Relaxed structures: I4/mmm Ca4Sb2O(001) on Fddd BaAu2P4(001)

4 cells of Ca4Sb2O(001) on 3 of BaAu2P4(001), with [100] along [010]; the film is strained by +4.5% and −5.0% in the plane and +0.5% along its normal. The learned potential PET-MAD placed the film on the substrate, for up to three pairs of terminations. DFT then relaxed up to 6 Å on each side of the interface, with the rest of the substrate held and the rest of the film rigid, and the same atoms of each slab alone.

The interface (30 Au, 15 Ba, 48 Ca, 12 O, 60 P and 24 Sb atoms), relaxed in r2SCAN+rVV10:
189
Lattice="7.1747 5.2573 0 -9.3659 5.2573 0 0 0 64" pbc="T T F"
Au -3.839 5.246 7.192
Au 1.675 5.246 7.192
Au -2.178 10.503 7.192
P -0.127 2.303 7.397
P -3.683 2.925 7.375
P 1.831 2.926 7.375
P -3.98 7.561 7.397
P 1.534 7.561 7.397
P -2.022 8.183 7.375
Ba -6.596 5.254 8.986
Ba -1.083 5.254 8.986
Ba 4.431 5.254 8.986
P 0.238 1.708 10.739
P -4.085 3.551 10.74
P 1.428 3.551 10.74
P -3.614 6.966 10.739
P 1.899 6.966 10.739
P -2.424 8.809 10.74
Au -1.923 2.629 10.889
Au -5.775 7.886 10.889
Au -0.262 7.886 10.889
Au -6.609 5.257 12.596
Au -1.096 5.257 12.596
Au 4.418 5.257 12.596
P 0.591 0.924 12.776
P -4.443 4.333 12.776
P 1.07 4.333 12.776
P -3.261 6.181 12.776
P 2.252 6.181 12.776
P -2.782 9.591 12.776
Ba -1.926 2.629 14.488
Ba 3.587 2.629 14.488
Ba -0.265 7.886 14.488
P -4.912 4.972 16.199
P 0.602 4.972 16.199
P 6.115 4.972 16.199
P -8.307 5.542 16.199
P -2.793 5.542 16.199
P 2.72 5.542 16.199
Au -4.683 2.629 16.38
Au 0.831 2.629 16.38
Au -3.022 7.886 16.38
Au -1.926 2.629 18.061
Au 3.587 2.629 18.061
Au -0.265 7.886 18.061
P -7.668 4.972 18.242
P -2.155 4.972 18.242
P 3.359 4.972 18.242
P -5.55 5.542 18.242
P -0.036 5.542 18.242
P 5.477 5.542 18.242
Ba -4.683 2.629 19.953
Ba 0.831 2.629 19.953
Ba -3.022 7.886 19.953
P -7.2 4.333 21.665
P -1.687 4.333 21.665
P 3.827 4.333 21.665
P -6.018 6.181 21.665
P -0.505 6.181 21.665
P 5.009 6.182 21.665
Au 0 0 21.845
Au -3.852 5.257 21.845
Au 1.661 5.257 21.845
Au -4.683 2.629 23.527
Au 0.831 2.629 23.527
Au -3.022 7.886 23.527
P -2.517 1.704 23.707
P -1.335 3.553 23.707
P 4.178 3.553 23.707
P -6.37 6.962 23.707
P -0.856 6.962 23.707
P 0.326 8.81 23.707
Ba 0 0 25.419
Ba -3.852 5.257 25.419
Ba 1.661 5.257 25.419
P -2.985 2.344 27.13
P 2.528 2.344 27.13
P -0.867 2.914 27.13
P -1.324 7.601 27.13
P -4.719 8.171 27.13
P 0.794 8.171 27.13
Au -6.609 5.257 27.311
Au -1.096 5.257 27.311
Au 4.418 5.257 27.311
Au -3.796 5.197 29.047
Au 1.795 5.18 29.039
Au 6.963 5.334 29.031
P -3.943 7.512 29.135
P 1.461 7.517 29.124
P -1.918 8.283 29.136
P -0.302 2.412 29.204
P 1.869 2.839 29.221
P -3.619 2.884 29.191
Ba -6.804 4.869 30.727
Ba -0.829 5.759 30.943
P -4.323 7.963 31.336
Ba 4.175 6.15 31.701
Au 2.806 3.129 32.036
P -2.833 9.283 32.16
P 1.315 7.778 32.632
P -0.885 2.976 32.663
Au -2.954 4.163 32.914
P 0.982 3.841 33.342
Au -1.079 8.051 33.309
P -5.231 4.492 33.398
Ca 0.158 0.681 34.144
Ca -4.391 7.657 34.319
Ca 1.458 6.383 35.067
Ca -1.975 3.627 35.575
Sb 4.658 5.625 35.636
Sb -1.646 6.891 35.734
Sb 1.298 3.084 35.829
Sb -5.21 4.351 35.922
Ca -6.687 6.323 37.946
Ca -3.116 8.967 37.862
Ca -0.564 1.643 38.047
O -1.976 3.651 37.978
Ca -3.818 2.342 38.059
Ca 3.074 4.346 38.069
Ca -0.191 5.024 38.084
Ca -3.467 5.746 38.072
Ca 0.074 8.313 38.055
O -8.502 5.017 38.32
O 1.569 6.331 38.253
O -4.891 7.646 38.334
Sb 1.23 3.036 40.257
Sb -5.246 4.35 40.257
Sb 4.818 5.664 40.257
Sb -1.659 6.979 40.257
Ca -2.008 3.691 40.682
Ca -8.485 5.005 40.682
Ca 1.579 6.32 40.682
Ca -4.897 7.634 40.682
Ca 1.23 3.035 43.433
Ca -5.247 4.349 43.433
Ca 4.817 5.664 43.433
Ca -1.66 6.978 43.433
Sb -2.009 3.693 43.859
Sb -8.486 5.007 43.859
Sb 1.578 6.321 43.859
Sb -4.898 7.636 43.859
Ca -0.564 1.721 46.141
Ca -3.802 2.378 46.141
O 1.229 3.036 46.14
Ca 3.024 4.349 46.141
O -5.247 4.351 46.14
Ca -0.215 5.007 46.141
Ca -3.453 5.664 46.141
O 4.817 5.665 46.14
Ca -6.691 6.321 46.141
O -1.66 6.979 46.14
Ca 0.134 8.292 46.141
Ca -3.104 8.95 46.141
Sb -2.008 3.693 48.423
Sb -8.485 5.007 48.423
Sb 1.58 6.321 48.423
Sb -4.897 7.636 48.423
Ca 1.23 3.034 48.848
Ca -5.247 4.348 48.848
Ca 4.818 5.663 48.848
Ca -1.659 6.977 48.848
Ca -2.009 3.692 51.599
Ca -8.485 5.007 51.599
Ca 1.579 6.321 51.599
Ca -4.898 7.635 51.599
Sb 1.229 3.035 52.025
Sb -5.247 4.35 52.025
Sb 4.817 5.664 52.025
Sb -1.66 6.978 52.025
Ca -0.563 1.717 54.329
Ca -3.8 2.375 54.298
Ca 3.024 4.346 54.329
Ca -0.213 5.003 54.298
Ca -3.453 5.66 54.329
Ca -6.689 6.318 54.298
Ca 0.135 8.289 54.329
Ca -3.102 8.946 54.298
O -2.008 3.691 54.386
O -8.485 5.006 54.386
O 1.579 6.32 54.386
O -4.897 7.634 54.386
Sb 1.23 3.035 56.622
Sb -5.246 4.349 56.622
Sb 4.818 5.663 56.622
Sb -1.659 6.978 56.622
Ca -2.007 3.69 56.857
Ca -8.483 5.004 56.857
Ca 1.581 6.319 56.857
Ca -4.896 7.633 56.857

The strained slab of I4/mmm Ca4Sb2O(001) alone (48 Ca, 12 O and 24 Sb atoms), relaxed in r2SCAN+rVV10:
84
Lattice="7.1747 5.2573 0 -9.3659 5.2573 0 0 0 34.56" pbc="T T F"
Ca -2.027 3.698 6.558
Ca -8.504 5.012 6.56
Ca 1.562 6.325 6.559
Ca -4.915 7.641 6.559
Sb 1.208 3.041 6.793
Sb -5.266 4.356 6.793
Sb 4.799 5.672 6.794
Sb -1.679 6.985 6.792
O -2.027 3.699 9.026
O -8.504 5.013 9.022
O 1.559 6.328 9.022
O -4.917 7.642 9.024
Ca -0.583 1.728 9.088
Ca -3.821 2.384 9.121
Ca 3.006 4.355 9.087
Ca -0.234 5.013 9.12
Ca -3.471 5.67 9.088
Ca -6.71 6.327 9.12
Ca 0.117 8.297 9.084
Ca -3.123 8.956 9.121
Sb 1.21 3.043 11.402
Sb -5.267 4.358 11.402
Sb 4.797 5.672 11.402
Sb -1.679 6.986 11.402
Ca -2.029 3.699 11.827
Ca -8.505 5.013 11.827
Ca 1.559 6.327 11.827
Ca -4.918 7.642 11.827
Ca 1.209 3.043 14.577
Ca -5.267 4.357 14.577
Ca 4.797 5.672 14.577
Ca -1.68 6.986 14.577
Sb -2.03 3.7 15.004
Sb -8.506 5.015 15.004
Sb 1.558 6.329 15.004
Sb -4.919 7.643 15.004
Ca -0.584 1.728 17.286
Ca -3.823 2.386 17.286
O 1.209 3.044 17.285
O -5.268 4.358 17.285
Ca 3.003 4.357 17.286
Ca -0.235 5.015 17.286
Ca -3.474 5.671 17.286
O 4.796 5.673 17.285
Ca -6.712 6.329 17.286
O -1.68 6.987 17.285
Ca 0.114 8.3 17.286
Ca -3.124 8.958 17.286
Sb -2.028 3.701 19.568
Sb -8.505 5.015 19.568
Sb 1.559 6.329 19.568
Sb -4.918 7.644 19.568
Ca 1.21 3.042 19.993
Ca -5.267 4.356 19.993
Ca 4.797 5.67 19.993
Ca -1.68 6.985 19.993
Ca -2.029 3.7 22.743
Ca -8.506 5.014 22.743
Ca 1.558 6.329 22.743
Ca -4.918 7.643 22.743
Sb 1.209 3.043 23.169
Sb -5.268 4.357 23.169
Sb 4.796 5.672 23.169
Sb -1.681 6.986 23.169
Ca -3.821 2.382 25.443
Ca -0.233 5.011 25.443
Ca -6.71 6.326 25.443
Ca -3.123 8.954 25.443
Ca -0.584 1.725 25.473
O -2.028 3.699 25.531
Ca 3.003 4.354 25.473
O -8.505 5.013 25.531
Ca -3.473 5.668 25.473
O 1.559 6.328 25.531
O -4.918 7.642 25.531
Ca 0.114 8.297 25.473
Sb 1.21 3.042 27.767
Sb -5.267 4.357 27.767
Sb 4.797 5.671 27.767
Sb -1.68 6.985 27.767
Ca -2.027 3.698 28.002
Ca -8.504 5.012 28.002
Ca 1.56 6.327 28.002
Ca -4.917 7.641 28.002
